Relaxed crystal structures

LaCo4Al (Cmmm), relaxed in r2SCAN:
{"group": "Cmmm", "cell": {"a": 5.074, "b": 9.218, "c": 3.975}, "sites": [["La", "2a", 0, 0, 0], ["Co", "4i", 0, 0.3072, 0], ["Co", "4f", 0.25, 0.25, 0.5], ["Al", "2c", 0.5, 0, 0.5]]}

Mn6AlGe (P4/mmm), relaxed in r2SCAN:
{"group": "P4/mmm", "cell": {"a": 3.797, "c": 7.278}, "sites": [["Al", "1a", 0, 0, 0], ["Ge", "1d", 0.5, 0.5, 0.5], ["Mn", "1b", 0, 0, 0.5], ["Mn", "1c", 0.5, 0.5, 0], ["Mn", "4i", 0, 0.5, 0.2513]]}

WMn5Al2 (P4/mmm), relaxed in r2SCAN:
{"group": "P4/mmm", "cell": {"a": 4.134, "c": 6.618}, "sites": [["Al", "1a", 0, 0, 0], ["Al", "1d", 0.5, 0.5, 0.5], ["W", "1b", 0, 0, 0.5], ["Mn", "1c", 0.5, 0.5, 0], ["Mn", "4i", 0, 0.5, 0.2518]]}

WMn6Al (Pmmm), relaxed in r2SCAN:
{"group": "Pmmm", "cell": {"a": 3.123, "b": 4.296, "c": 8.621}, "sites": [["W", "1a", 0, 0, 0], ["Mn", "1c", 0, 0, 0.5], ["Mn", "1f", 0.5, 0.5, 0], ["Mn", "2r", 0, 0.5, 0.2426], ["Mn", "2s", 0.5, 0, 0.2533], ["Al", "1h", 0.5, 0.5, 0.5]]}

Mn6AlSb (P4/mmm), relaxed in r2SCAN:
{"group": "P4/mmm", "cell": {"a": 3.988, "c": 7.721}, "sites": [["Al", "1a", 0, 0, 0], ["Sb", "1d", 0.5, 0.5, 0.5], ["Mn", "1b", 0, 0, 0.5], ["Mn", "1c", 0.5, 0.5, 0], ["Mn", "4i", 0, 0.5, 0.2304]]}

Ta2Mn3Al (R-3m), relaxed in r2SCAN:
{"group": "R-3m", "cell": {"a": 4.932, "c": 12.298}, "sites": [["Al", "3a", 0, 0, 0], ["Mn", "9d", 0.5, 0, 0.5], ["Ta", "6c", 0, 0, 0.377]]}

Ta2Mn3Co (R-3m), relaxed in r2SCAN:
{"group": "R-3m", "cell": {"a": 4.948, "c": 11.658}, "sites": [["Co", "3a", 0, 0, 0], ["Mn", "9d", 0.5, 0, 0.5], ["Ta", "6c", 0, 0, 0.374]]}

Hf2Mn3Al (R-3m), relaxed in r2SCAN:
{"group": "R-3m", "cell": {"a": 5.159, "c": 12.716}, "sites": [["Al", "3a", 0, 0, 0], ["Mn", "9d", 0.5, 0, 0.5], ["Hf", "6c", 0, 0, 0.379]]}

Ta4Mn5CoAl2 (Amm2), relaxed in r2SCAN:
{"group": "Amm2", "cell": {"a": 8.084, "b": 5.006, "c": 8.38}, "sites": [["Co", "2a", 0, 0, 0.83], ["Mn", "4d", 0, 0.2424, 0.5888], ["Mn", "2b", 0.5, 0, 0.1734], ["Mn", "4e", 0.5, 0.2429, 0.4141], ["Al", "4c", 0.2462, 0, -0.004], ["Ta", "4c", 0.1842, 0, 0.3327], ["Ta", "4c", 0.3145, 0, 0.6624]]}

Ta4Mn5CoAl2 (C2/m), relaxed in r2SCAN:
{"group": "C2/m", "cell": {"a": 8.35, "b": 5.005, "c": 8.603, "beta": 109.13}, "sites": [["Co", "2a", 0, 0, 0], ["Mn", "4e", 0.25, 0.25, 0], ["Mn", "2d", 0.5, 0, 0.5], ["Mn", "4f", 0.25, 0.25, 0.5], ["Al", "4i", 0.2438, 0, 0.2461], ["Ta", "4i", 0.9354, 0, 0.3146], ["Ta", "4i", 0.5592, 0, 0.1837]]}

Ta4Mn5CoAl2 (P-4m2), relaxed in r2SCAN:
{"group": "P-4m2", "cell": {"a": 4.278, "c": 8.932}, "sites": [["Co", "1a", 0, 0, 0], ["Mn", "1b", 0.5, 0.5, 0], ["Al", "2g", 0, 0.5, 0.1699], ["Ta", "2g", 0, 0.5, 0.8317], ["Mn", "2e", 0, 0, 0.3332], ["Mn", "2f", 0.5, 0.5, 0.3283], ["Ta", "2g", 0, 0.5, 0.493]]}
